Relaxed structures from a DFT study of an O vacancy holding one H in amorphous In-Ga oxide (In:Ga = 1:2)

They can include metastable forms and reference structures, such as a clean host or a free molecule. Learned potentials proposed many of the starting structures, and made any amorphous part.

A periodic cell (Ga48HIn24O107, net moment 1 μB), relaxed in HSE06:
180
Lattice="13.0972 0 0 0 13.0972 0 0 0 13.0972" pbc="T T T"
O 9.266 1.355 0.022
O 3.166 8.968 0.307
Ga 10.274 11.175 0.342
O 8.388 10.881 0.487
Ga 13.065 1.785 0.621
O 0.669 10.344 0.624
O 11.207 12.718 0.705
In 4.562 0.17 0.853
Ga 2.799 3.342 0.865
O 3.505 5.293 0.892
O 5.777 11.559 0.947
Ga 8.492 6.098 1.024
O 12.44 7.84 1.077
O 6.302 1.468 1.281
Ga 11.118 4.208 1.303
O 6.836 5.548 1.33
O 0.725 0.415 1.529
O 3.271 1.629 1.546
O 11.56 2.447 1.526
Ga 0.23 6.324 1.49
O 9.113 7.802 1.676
O 9.406 4.655 1.804
In 10.064 1 1.923
In 1.879 9.147 2.071
Ga 7.059 10.841 2.055
In 12.855 11.739 2.053
O 1.776 7.014 2.267
O 10.999 10.706 2.334
O 12.514 4.93 2.381
In 11.037 8.583 2.429
O 6.807 9.041 2.427
O 3.284 12.211 2.385
Ga 3.05 5.69 2.633
Ga 2.173 0.561 2.654
O 2.362 3.954 2.664
Ga 6.732 2.033 2.927
O 8.505 1.541 3.246
O 3.61 9.406 3.189
O 8.248 11.815 3.274
Ga 8.383 4.617 3.413
Ga 8.22 8.216 3.358
O 0.715 10.251 3.38
O 6.721 3.763 3.464
O 4.521 6.276 3.527
O 10.921 0.074 3.597
O 11.83 7.257 3.743
In 5.206 8.255 3.745
Ga 3.947 11.136 3.704
O 5.763 11.172 3.74
O 8.382 6.371 3.837
Ga 10.06 11.423 3.86
O 9.602 9.35 4.048
O 0.45 12.791 3.954
O 5.838 0.919 4.128
Ga 12.969 4.515 4.155
O 2.606 1.287 4.287
O 0.239 2.684 4.254
Ga 2.171 3.138 4.374
Ga 6.877 12.402 4.431
O 9.505 3.847 4.6
Ga 12.37 1.064 4.657
In 5.373 4.79 4.829
Ga 9.119 2.053 4.906
O 1.575 4.912 4.915
O 7.007 8.071 4.858
Ga 1.086 11.317 4.854
Ga 4.271 1.432 5.05
O 3.99 3.266 4.969
O 2.928 11.525 5.232
Ga 11.255 6.838 5.377
O 10.881 1.996 5.453
O 11.863 5.059 5.54
Ga 7.942 6.598 5.746
O 4.886 9.161 5.73
O 10.6 11.387 5.701
O 7.085 4.997 5.963
O 9.624 7.217 6.132
O 2.085 7.913 6.059
Ga 10.708 3.722 6.211
In 9.973 9.386 6.23
O 7.17 12.588 6.176
O 7.947 2.034 6.287
O 4.529 6.061 6.261
O 12.798 0.448 6.439
O 0.586 10.551 6.43
O 11.947 8.209 6.487
Ga 6.572 9.079 6.468
O 8.036 10.176 6.466
O 4.468 0.387 6.58
In 2.515 5.814 6.607
Ga 0.56 8.736 6.615
Ga 3.537 8.803 6.863
Ga 6.41 1.024 6.967
O 5.677 2.727 7.024
Ga 3.331 12.06 7.033
Ga 11.305 12.547 7.005
O 2.139 2.382 7.084
Ga 7.453 3.646 7.307
O 9.313 4.385 7.275
O 7.146 7.516 7.337
Ga 0.994 1.117 7.641
Ga 7.469 11.484 7.722
O 11.823 3.367 7.825
O 10.375 0.797 7.854
O 3.488 10.385 7.877
O 1.845 12.607 7.978
In 3.895 2.724 8.074
Ga 12.912 4.849 8.071
O 11.516 6.032 8.155
In 5.451 6.305 8.169
O 3.707 7.629 8.263
O 9.973 9.215 8.318
O 6.285 10.098 8.286
O 3.479 4.789 8.352
O 6.622 0.028 8.531
O 0.769 8.77 8.517
O 11.845 11.614 8.502
O 6.827 4.855 8.746
Ga 9.835 5.384 8.667
In 0.672 10.945 8.665
Ga 11.474 1.859 8.924
O 7.859 2.6 8.941
In 11.549 7.898 9.042
In 8.111 8.369 9.122
O 8.749 11.779 9.051
In 8.723 0.796 9.231
O 0.155 1.521 9.292
Ga 4.867 10.52 9.421
O 4.112 12.271 9.549
O 0.626 5.324 9.627
O 9.555 6.942 9.636
O 4.774 1.891 9.734
O 6.41 7.381 9.783
In 2.381 8.214 9.8
In 10.424 10.736 9.812
Ga 2.401 4.901 9.852
Ga 7.649 3.955 10.149
Ga 5.647 0.185 10.219
O 9.479 4.508 10.307
O 10.364 1.552 10.366
O 2.36 3.19 10.427
O 11.925 9.445 10.373
O 4.211 9.204 10.636
O 1.53 11.043 10.565
O 2.845 6.417 10.694
O 8.681 9.596 10.803
Ga 2.776 12.365 10.821
O 5.936 11.304 10.914
O 7.496 0.433 11.005
Ga 0.86 2.117 11.047
H 12.785 3.653 11.095
O 11.791 6.732 11.07
Ga 5.58 7.897 11.243
O 2.304 0.918 11.345
Ga 3.8 2.134 11.29
Ga 10.09 5.912 11.398
In 7.915 11.48 11.408
Ga 12.832 5.191 11.612
O 1.323 8.518 11.627
O 10.074 11.986 11.589
O 6.968 3.682 11.825
Ga 10.693 0.7 11.995
O 5.062 0.783 11.998
O 12.5 1.276 12.036
In 12.365 8.548 12.204
O 4.881 6.631 12.261
Ga 1.894 10.181 12.34
O 8.788 6.685 12.401
O 3.254 11.535 12.45
O 6.482 8.937 12.465
In 7.242 1.757 12.576
O 4.168 3.318 12.638
O 11.215 4.944 12.738
In 2.813 6.895 12.722
In 4.903 10.267 12.678
In 8.574 8.767 12.8
O 0.882 5.886 12.891
O 10.625 9.43 13.028
O 1.205 2.954 13.064
In 5.522 4.871 13.058

A periodic cell (Ga48HIn24O107, charge -1), relaxed in r2SCAN:
180
Lattice="13.0972 0 0 0 13.0972 0 0 0 13.0972" pbc="T T T"
O 0.998 3.492 0.011
O 10.605 9.397 0.01
O 3.103 8.982 0.334
Ga 10.287 11.197 0.292
O 0.609 10.446 0.356
O 8.396 10.906 0.407
Ga 13.075 2.03 0.502
O 0.804 6.241 0.485
O 11.24 12.8 0.57
In 4.519 0.267 0.853
Ga 2.717 3.58 0.901
O 3.522 5.495 0.987
Ga 8.406 6.091 1.01
O 6.675 5.73 1.112
O 5.739 11.603 1.113
O 0.768 0.587 1.278
O 6.283 1.531 1.263
O 12.655 8.267 1.356
O 3.185 1.817 1.471
Ga 11.127 4.243 1.459
O 11.595 2.471 1.581
O 9.006 7.825 1.659
O 9.358 4.678 1.804
In 12.9 11.854 1.784
In 10.072 1.044 1.855
Ga 7.202 10.857 1.91
In 1.783 9.157 2.031
Ga 0.045 6.675 2.188
In 10.894 8.758 2.346
O 10.925 10.89 2.253
O 3.293 12.403 2.388
O 6.742 9.171 2.478
Ga 2.085 0.724 2.591
O 12.435 4.977 2.58
O 2.336 4.077 2.743
Ga 3.023 5.824 2.763
O 1.73 7.153 2.833
Ga 6.758 2.062 2.916
O 3.546 9.501 3.145
O 8.553 1.658 3.177
O 0.707 10.469 3.178
O 8.16 11.832 3.25
O 6.724 3.81 3.425
Ga 8.109 8.255 3.351
Ga 8.389 4.638 3.476
O 10.823 0.159 3.616
O 11.827 7.342 3.63
Ga 3.864 11.226 3.66
O 0.429 12.975 3.699
O 4.458 6.354 3.799
O 8.281 6.411 3.805
Ga 10.007 11.503 3.825
In 5.084 8.42 3.941
O 5.885 0.829 4.02
O 9.559 9.377 3.976
O 2.59 1.284 4.284
O 0.316 2.675 4.263
Ga 13.023 4.46 4.267
O 5.547 11.006 4.284
Ga 2.259 3.169 4.467
Ga 6.795 12.274 4.478
Ga 12.354 1.13 4.572
O 9.566 3.9 4.606
Ga 0.995 11.51 4.691
O 4.131 3.176 4.769
Ga 4.312 1.357 4.915
Ga 9.199 2.075 4.865
In 5.373 4.783 4.908
O 6.955 8.131 4.903
O 1.588 4.882 5.066
O 2.804 11.557 5.189
Ga 11.305 6.861 5.315
O 10.954 2.071 5.423
O 11.892 5.122 5.56
O 10.505 11.361 5.639
Ga 7.916 6.648 5.751
O 7.134 5.008 5.938
O 1.996 7.993 5.979
O 9.647 7.211 6.051
O 4.737 8.695 6.071
O 0.159 10.762 6.095
O 8.023 2.049 6.249
Ga 10.798 3.767 6.25
In 9.943 9.364 6.207
O 7.343 12.606 6.158
O 12.884 0.432 6.296
O 4.616 0.347 6.434
O 11.972 8.21 6.446
Ga 0.506 9 6.425
O 7.974 10.105 6.462
Ga 6.466 9.021 6.615
O 4.346 5.308 6.715
In 2.397 6.01 6.657
Ga 6.468 1.02 6.9
O 2.322 2.446 6.939
Ga 3.469 12.056 6.899
Ga 11.458 12.392 6.86
O 5.791 2.752 7.008
Ga 3.265 8.855 7.217
Ga 7.546 3.659 7.291
O 9.385 4.339 7.3
Ga 1.148 1.159 7.405
O 7.144 7.442 7.385
O 10.383 0.613 7.666
O 11.946 3.158 7.735
Ga 7.51 11.452 7.699
O 3.876 10.526 7.834
O 1.994 12.663 7.813
In 4.028 3.015 8.025
O 1.427 9.387 8.063
O 1.384 5.128 8.325
O 11.524 5.775 8.333
O 10.015 9.162 8.306
In 5.405 6.185 8.402
O 3.33 7.375 8.391
O 6.431 10.037 8.445
O 6.64 0.01 8.487
O 11.919 11.593 8.465
Ga 11.511 1.628 8.704
Ga 12.773 4.512 8.712
O 7.151 4.969 8.738
Ga 9.749 5.344 8.755
In 0.799 11.211 8.757
O 7.886 2.592 8.942
In 8.748 0.774 9.103
O 0.195 1.194 9.085
In 11.596 7.771 9.086
In 8.12 8.325 9.143
O 8.778 11.739 9.07
O 4.163 4.681 9.344
In 1.327 7.691 9.513
Ga 4.942 10.579 9.497
O 4.748 1.906 9.684
O 9.626 6.935 9.698
O 4.17 12.331 9.658
In 10.504 10.676 9.765
Ga 2.445 4.776 9.886
O 6.397 7.368 9.862
Ga 5.682 0.298 10.189
O 10.454 1.414 10.21
O 2.171 2.995 10.185
Ga 7.705 3.944 10.178
H 12.754 4.003 10.236
O 9.549 4.442 10.412
O 12.007 9.443 10.428
Ga 0.855 1.799 10.729
O 1.555 11.236 10.669
O 4.26 9.368 10.757
O 8.706 9.564 10.808
O 7.52 0.512 10.94
O 6.004 11.365 11.023
Ga 2.927 12.415 10.985
O 1.59 5.751 11.144
Ga 3.761 2.217 11.22
Ga 5.407 7.954 11.212
In 7.999 11.527 11.273
O 11.954 6.677 11.361
O 2.315 0.938 11.503
Ga 10.313 5.777 11.511
O 1.388 8.474 11.539
O 10.126 11.967 11.548
O 4.428 6.526 11.741
O 6.888 3.72 11.796
Ga 10.714 0.719 11.915
O 12.519 1.492 11.903
O 5.062 0.913 12.005
Ga 1.988 10.158 12.232
Ga 0.071 5.23 12.258
In 12.451 8.62 12.332
O 8.966 6.601 12.431
In 7.217 1.795 12.549
O 3.913 3.529 12.491
O 6.415 8.748 12.567
O 3.337 11.574 12.588
In 2.61 6.966 12.705
In 8.555 8.689 12.729
In 4.999 10.3 12.734
O 11.404 4.689 12.796
In 5.369 5.005 12.858
O 9.29 1.404 13.028

A periodic cell (Ga48HIn24O107, charge -1), relaxed in HSE06:
180
Lattice="13.0972 0 0 0 13.0972 0 0 0 13.0972" pbc="T T T"
O 1.002 3.486 0.03
O 10.589 9.385 0.037
O 0.493 10.471 0.215
Ga 10.281 11.189 0.297
O 3.019 8.937 0.35
O 8.393 10.901 0.415
Ga 13.08 2.027 0.502
O 0.8 6.248 0.477
O 11.224 12.796 0.573
In 4.557 0.297 0.915
Ga 2.713 3.577 0.899
O 3.506 5.501 0.953
Ga 8.406 6.096 1.02
O 6.686 5.698 1.086
O 5.751 11.609 1.096
O 0.766 0.581 1.278
O 6.308 1.545 1.282
O 12.687 8.29 1.367
O 3.174 1.815 1.473
Ga 11.139 4.248 1.458
O 11.592 2.474 1.565
O 8.999 7.825 1.664
In 12.919 11.841 1.709
O 9.376 4.698 1.819
In 10.089 1.047 1.87
Ga 7.195 10.861 1.929
In 1.821 9.094 2.067
Ga 0.038 6.672 2.176
In 10.893 8.761 2.321
O 10.953 10.89 2.257
O 3.323 12.425 2.393
O 6.753 9.174 2.493
Ga 2.082 0.716 2.599
O 12.451 4.968 2.582
O 2.383 4.092 2.741
Ga 3.048 5.839 2.727
Ga 6.778 2.079 2.934
O 1.719 7.122 2.856
O 0.804 10.529 3.072
O 8.571 1.671 3.186
O 3.578 9.491 3.155
O 8.17 11.841 3.256
O 6.73 3.823 3.43
Ga 8.122 8.264 3.363
Ga 8.393 4.649 3.479
O 10.833 0.16 3.619
O 11.791 7.318 3.579
Ga 3.88 11.224 3.645
O 4.495 6.368 3.733
O 0.452 12.995 3.697
O 8.237 6.414 3.799
Ga 10.023 11.496 3.823
O 5.894 0.866 4.045
In 5.104 8.415 3.956
O 9.572 9.383 3.965
O 0.321 2.676 4.25
O 5.574 11.045 4.229
O 2.624 1.324 4.268
Ga 13.022 4.454 4.277
Ga 2.277 3.192 4.433
Ga 6.809 12.305 4.482
Ga 12.358 1.134 4.57
O 9.549 3.915 4.626
Ga 1.017 11.511 4.639
O 4.131 3.217 4.841
Ga 9.193 2.094 4.878
In 5.376 4.825 4.895
O 6.963 8.144 4.917
Ga 4.324 1.396 4.95
O 1.582 4.862 5.086
O 2.817 11.566 5.163
Ga 11.293 6.866 5.276
O 10.95 2.088 5.417
O 11.878 5.127 5.546
O 10.492 11.362 5.644
Ga 7.911 6.649 5.756
O 7.124 5.01 5.95
O 9.641 7.22 6.008
O 1.991 7.982 5.986
O 0.155 10.738 5.993
O 4.747 8.746 6.07
O 7.994 2.059 6.24
In 9.954 9.358 6.215
O 7.323 12.601 6.176
O 12.858 0.439 6.302
Ga 10.787 3.78 6.257
O 4.607 0.349 6.448
O 11.96 8.229 6.362
Ga 0.497 9 6.399
O 7.995 10.102 6.493
O 4.396 5.54 6.63
Ga 6.48 9.025 6.629
In 2.401 6.006 6.66
Ga 6.47 1.017 6.929
Ga 3.454 12.049 6.881
Ga 11.435 12.402 6.858
O 2.331 2.398 7.015
O 5.772 2.737 7.067
Ga 3.26 8.847 7.207
Ga 7.534 3.66 7.3
O 9.374 4.346 7.311
Ga 1.126 1.132 7.417
O 7.168 7.451 7.392
O 10.373 0.611 7.689
O 11.92 3.16 7.748
Ga 7.514 11.451 7.713
O 3.85 10.527 7.83
O 1.971 12.635 7.792
O 1.399 9.41 8.026
In 4.017 2.877 8.112
O 1.372 5.111 8.301
O 11.512 5.772 8.348
O 10.025 9.133 8.315
In 5.412 6.168 8.385
O 3.272 7.401 8.416
O 6.415 10.055 8.434
O 11.916 11.566 8.436
O 6.654 0.011 8.513
Ga 11.498 1.632 8.719
Ga 12.765 4.515 8.7
O 7.129 4.949 8.756
Ga 9.755 5.327 8.773
In 0.788 11.206 8.758
O 7.909 2.588 8.945
In 8.745 0.768 9.135
O 0.18 1.19 9.093
In 11.604 7.754 9.145
O 8.783 11.737 9.086
O 4.114 4.663 9.234
In 8.133 8.301 9.15
In 1.303 7.715 9.467
Ga 4.926 10.578 9.473
O 9.622 6.919 9.714
In 10.501 10.667 9.748
O 4.167 12.321 9.68
O 4.774 1.876 9.765
O 6.372 7.383 9.831
Ga 2.421 4.753 9.855
Ga 5.696 0.253 10.239
O 10.452 1.399 10.227
O 2.188 2.975 10.209
Ga 7.705 3.927 10.185
H 12.768 3.991 10.227
O 9.538 4.446 10.43
O 11.967 9.449 10.456
O 1.555 11.221 10.643
Ga 0.858 1.786 10.731
O 4.29 9.383 10.764
O 8.688 9.552 10.813
O 7.528 0.506 10.975
O 6.03 11.386 11.002
Ga 2.917 12.386 11
O 1.585 5.723 11.133
Ga 5.41 7.953 11.207
Ga 3.762 2.174 11.281
In 8.021 11.518 11.276
O 11.937 6.696 11.385
O 2.309 0.912 11.505
Ga 10.302 5.788 11.521
O 1.388 8.46 11.496
O 10.128 11.953 11.554
O 4.437 6.523 11.737
O 6.884 3.693 11.796
Ga 10.714 0.709 11.933
O 12.522 1.488 11.908
O 5.053 0.868 12.055
Ga 0.057 5.262 12.245
Ga 1.963 10.131 12.223
In 12.46 8.671 12.344
O 8.961 6.612 12.444
O 3.935 3.508 12.516
In 7.239 1.794 12.57
O 6.407 8.762 12.559
O 3.311 11.505 12.578
In 2.594 6.956 12.664
In 8.548 8.691 12.738
In 5.033 10.347 12.685
O 11.406 4.7 12.797
In 5.362 5.004 12.856
O 9.295 1.397 13.051

A periodic cell (Ga48HIn24O107, charge +1), relaxed in r2SCAN:
180
Lattice="13.0972 0 0 0 13.0972 0 0 0 13.0972" pbc="T T T"
O 10.582 9.409 0.062
O 0.814 6.084 0.269
Ga 10.21 11.204 0.343
O 3.128 8.987 0.367
O 0.603 10.487 0.471
O 8.331 10.845 0.466
Ga 13.072 1.924 0.552
O 11.179 12.777 0.625
In 4.523 0.181 0.821
Ga 2.745 3.417 0.847
O 3.559 5.467 0.922
Ga 8.423 6.064 0.963
O 5.751 11.565 1.001
O 6.689 5.733 1.111
O 6.272 1.475 1.276
Ga 11.154 4.252 1.289
O 12.71 8.197 1.281
O 0.693 0.515 1.448
O 3.204 1.673 1.457
O 11.545 2.478 1.477
O 9.043 7.775 1.637
O 9.389 4.651 1.729
In 10.047 1.054 1.881
Ga 0.069 6.557 2.007
In 12.845 11.814 1.978
In 1.789 9.134 2.094
Ga 7.068 10.842 2.058
In 10.938 8.711 2.317
O 10.947 10.841 2.303
O 3.251 12.248 2.343
O 12.513 4.869 2.446
O 6.772 9.049 2.42
Ga 2.129 0.607 2.607
O 2.425 3.982 2.656
Ga 3.061 5.742 2.687
O 1.747 7.056 2.658
Ga 6.748 2.061 2.906
O 8.526 1.587 3.233
O 3.569 9.438 3.192
Ga 8.186 8.197 3.33
O 0.656 10.308 3.346
O 8.243 11.833 3.256
O 6.761 3.814 3.39
Ga 8.457 4.6 3.415
O 11.77 7.168 3.468
O 10.899 0.153 3.604
O 4.503 6.288 3.682
Ga 3.928 11.173 3.66
O 8.377 6.359 3.806
In 5.174 8.294 3.765
O 5.743 11.136 3.813
Ga 10.054 11.497 3.853
O 0.469 12.821 3.876
O 9.601 9.324 3.987
O 5.884 0.918 4.112
O 0.31 2.62 4.219
Ga 12.984 4.406 4.183
O 2.625 1.261 4.256
Ga 2.248 3.128 4.362
Ga 6.874 12.396 4.426
Ga 12.394 1.061 4.625
O 9.614 3.852 4.563
Ga 1.086 11.353 4.826
Ga 9.216 2.054 4.888
O 4.064 3.202 4.926
In 5.42 4.747 4.858
O 1.58 4.854 4.935
O 7.008 8.068 4.859
Ga 4.288 1.366 5.012
Ga 11.252 6.806 5.177
O 2.929 11.549 5.213
O 10.971 2.024 5.484
O 11.916 5.092 5.52
Ga 7.966 6.595 5.733
O 10.63 11.365 5.655
O 4.854 9.013 5.821
O 7.152 4.978 5.952
O 9.675 7.169 6.074
O 2.062 7.922 6.058
Ga 10.817 3.748 6.231
O 11.959 8.233 6.159
In 10.012 9.346 6.194
O 7.277 12.592 6.154
O 8.043 2.045 6.276
O 12.865 0.409 6.389
O 0.606 10.572 6.42
O 4.556 0.344 6.541
O 4.476 5.702 6.494
In 2.448 5.868 6.542
Ga 6.571 9.034 6.498
O 8.063 10.119 6.494
Ga 0.514 8.751 6.563
Ga 6.48 1.039 6.91
O 2.254 2.395 7.03
O 5.791 2.762 7.02
Ga 3.495 8.753 6.966
Ga 3.385 12.038 7.009
Ga 11.36 12.506 6.95
Ga 7.587 3.656 7.309
O 9.431 4.402 7.258
O 7.181 7.475 7.347
Ga 1.079 1.13 7.557
Ga 7.466 11.462 7.694
O 10.353 0.713 7.78
O 11.875 3.286 7.864
O 3.425 10.357 7.909
In 4.003 2.824 8.034
O 1.924 12.633 7.961
O 1.418 5.181 8.235
O 11.64 6.008 8.343
In 5.524 6.164 8.3
O 3.545 7.466 8.323
O 10.077 9.184 8.31
O 6.247 10.098 8.258
O 6.647 0.035 8.49
O 0.626 8.72 8.492
O 11.887 11.61 8.473
Ga 12.817 4.659 8.64
In 0.734 10.967 8.633
O 7.234 4.991 8.733
Ga 9.834 5.428 8.677
Ga 11.46 1.741 8.854
O 7.905 2.595 8.955
O 4.157 4.671 9.072
In 8.155 8.335 9.12
O 8.714 11.716 9.077
In 8.708 0.753 9.189
O 0.153 1.384 9.206
In 11.628 7.931 9.192
Ga 4.863 10.472 9.452
O 4.191 12.253 9.528
O 4.732 1.855 9.702
O 9.636 6.962 9.696
Ga 2.509 4.842 9.784
O 6.415 7.405 9.795
In 2.228 8.085 9.817
In 10.453 10.757 9.785
Ga 5.654 0.248 10.165
Ga 7.798 3.962 10.175
O 10.374 1.457 10.316
O 2.193 3.118 10.299
H 12.867 4.411 10.344
O 9.638 4.482 10.321
O 11.968 9.561 10.48
O 1.584 11.06 10.537
O 4.091 9.155 10.594
O 1.732 6.116 10.837
O 8.671 9.543 10.821
Ga 2.861 12.35 10.795
Ga 0.865 1.912 10.892
O 7.453 0.412 10.972
O 5.916 11.139 10.985
Ga 3.763 2.167 11.242
O 11.916 6.876 11.199
Ga 5.429 7.875 11.179
O 2.33 0.877 11.377
Ga 10.242 5.897 11.411
In 7.902 11.461 11.351
O 10.043 11.961 11.586
O 4.422 6.458 11.677
O 1.364 8.558 11.65
O 6.949 3.713 11.78
Ga 13.072 5.496 11.869
Ga 10.676 0.697 11.986
O 5.059 0.838 11.979
O 12.493 1.404 11.956
Ga 1.946 10.243 12.325
O 8.889 6.634 12.373
In 12.429 8.774 12.352
O 3.324 11.553 12.449
In 7.184 1.771 12.547
O 4.025 3.431 12.536
O 6.336 8.682 12.556
O 11.398 4.884 12.675
In 2.65 6.94 12.769
In 8.495 8.707 12.783
In 4.931 10.216 12.76
In 5.408 4.976 12.855
O 1.129 3.183 13.003
O 9.228 1.382 13.065

A periodic cell (Ga48HIn24O107, charge +1), relaxed in HSE06:
180
Lattice="13.0972 0 0 0 13.0972 0 0 0 13.0972" pbc="T T T"
O 10.56 9.417 0.066
O 0.874 6.04 0.257
O 0.457 10.538 0.317
Ga 10.177 11.203 0.332
O 3.067 9.048 0.389
O 8.309 10.839 0.462
Ga 13.003 1.811 0.556
O 11.12 12.772 0.639
In 4.531 0.139 0.833
Ga 2.681 3.211 0.843
O 3.742 5.839 0.943
Ga 8.45 6.073 0.966
O 5.734 11.529 1.006
O 6.742 5.661 1.105
O 6.267 1.453 1.295
Ga 11.171 4.247 1.26
O 12.72 8.181 1.25
O 0.664 0.44 1.463
O 3.164 1.546 1.482
O 11.515 2.464 1.459
O 9.046 7.785 1.639
O 9.424 4.671 1.735
In 10.024 1.047 1.891
In 12.832 11.749 1.935
Ga 0.086 6.547 1.976
Ga 7.054 10.83 2.079
In 1.875 9.058 2.16
In 10.944 8.696 2.292
O 10.964 10.819 2.317
O 12.521 4.865 2.422
O 3.249 12.175 2.358
O 2.524 4.005 2.534
O 6.784 9.038 2.452
Ga 3.123 5.781 2.635
Ga 2.088 0.486 2.653
O 1.733 7.022 2.707
Ga 6.745 2.058 2.917
O 8.527 1.586 3.249
O 3.63 9.386 3.237
Ga 8.211 8.198 3.344
O 0.724 10.307 3.279
O 8.256 11.828 3.261
O 6.769 3.804 3.409
Ga 8.454 4.606 3.4
O 11.77 7.163 3.439
O 10.91 0.152 3.605
O 4.503 6.269 3.749
Ga 3.961 11.132 3.672
O 8.349 6.358 3.801
In 5.222 8.241 3.8
O 5.771 11.157 3.8
Ga 10.07 11.491 3.856
O 0.487 12.79 3.885
O 9.625 9.319 3.988
O 5.892 0.927 4.136
O 0.32 2.6 4.128
O 2.636 1.265 4.233
Ga 2.276 3.127 4.229
Ga 12.969 4.378 4.157
Ga 6.895 12.412 4.428
Ga 12.402 1.057 4.615
O 9.589 3.872 4.58
Ga 1.107 11.314 4.806
Ga 9.212 2.078 4.897
O 4.062 3.2 4.865
In 5.425 4.726 4.888
O 1.587 4.807 4.863
O 7.044 8.08 4.884
Ga 4.282 1.372 5.026
Ga 11.268 6.813 5.151
O 2.942 11.52 5.203
O 10.978 2.054 5.462
O 11.92 5.087 5.494
Ga 7.979 6.594 5.741
O 10.637 11.364 5.66
O 4.881 8.976 5.844
O 7.142 4.99 5.969
O 9.691 7.176 6.038
O 2.071 7.883 6.109
O 11.976 8.231 6.136
Ga 10.807 3.766 6.234
In 10.019 9.342 6.193
O 7.281 12.593 6.16
O 8.041 2.056 6.286
O 12.86 0.442 6.397
O 0.625 10.545 6.395
O 4.556 0.32 6.525
O 4.45 5.658 6.528
In 2.434 5.812 6.479
Ga 6.594 9.034 6.525
O 8.081 10.122 6.522
Ga 0.522 8.732 6.583
Ga 6.481 1.039 6.905
Ga 11.362 12.521 6.946
O 5.772 2.751 7.005
Ga 3.517 8.736 6.983
Ga 3.38 12.028 6.993
O 2.293 2.37 7.095
Ga 7.58 3.665 7.319
O 9.424 4.428 7.267
O 7.206 7.476 7.361
Ga 1.087 1.131 7.586
Ga 7.469 11.473 7.7
O 10.36 0.718 7.793
O 11.845 3.309 7.881
O 3.45 10.36 7.9
O 1.911 12.613 7.94
In 4.024 2.844 8.069
O 1.422 5.159 8.192
In 5.501 6.17 8.322
O 10.084 9.18 8.31
O 6.246 10.127 8.258
O 11.651 6.022 8.367
O 3.587 7.501 8.368
O 6.649 0.058 8.495
O 0.628 8.741 8.502
O 11.888 11.61 8.459
Ga 12.823 4.665 8.635
In 0.725 10.973 8.627
O 7.178 4.973 8.742
Ga 9.86 5.414 8.698
Ga 11.462 1.749 8.868
O 7.906 2.609 8.957
O 4.142 4.678 9.091
In 8.171 8.322 9.128
O 8.712 11.739 9.084
In 8.7 0.773 9.192
O 0.159 1.43 9.228
In 11.616 7.94 9.213
Ga 4.868 10.496 9.454
O 4.202 12.276 9.55
O 4.735 1.897 9.745
O 9.643 6.959 9.695
Ga 2.487 4.861 9.771
O 6.42 7.427 9.781
In 2.237 8.12 9.809
In 10.445 10.77 9.766
Ga 5.648 0.288 10.174
Ga 7.763 3.967 10.184
O 10.354 1.466 10.314
H 12.871 4.426 10.335
O 9.604 4.501 10.341
O 2.185 3.167 10.376
O 11.945 9.578 10.468
O 1.598 11.069 10.513
O 4.099 9.184 10.609
O 1.696 6.155 10.79
O 8.653 9.548 10.817
Ga 2.858 12.365 10.798
Ga 0.859 1.937 10.95
O 7.432 0.424 10.982
O 5.918 11.138 10.997
O 11.897 6.923 11.211
Ga 5.424 7.883 11.157
Ga 3.756 2.208 11.278
In 7.895 11.469 11.328
O 2.338 0.896 11.361
Ga 10.238 5.914 11.419
O 4.404 6.455 11.591
O 1.374 8.574 11.638
O 10.02 11.96 11.578
O 6.895 3.704 11.774
Ga 13.073 5.586 11.847
O 12.458 1.337 11.948
Ga 10.628 0.693 11.983
O 5.043 0.869 12.01
Ga 1.915 10.273 12.33
O 8.898 6.662 12.382
In 12.427 8.863 12.353
O 3.311 11.561 12.447
In 7.16 1.784 12.563
O 3.976 3.471 12.628
O 6.309 8.672 12.558
O 11.419 4.909 12.659
In 2.654 6.996 12.721
In 4.919 10.22 12.735
In 8.474 8.719 12.781
In 5.375 5.044 12.878
O 1.096 3.027 12.995
O 9.196 1.383 13.076
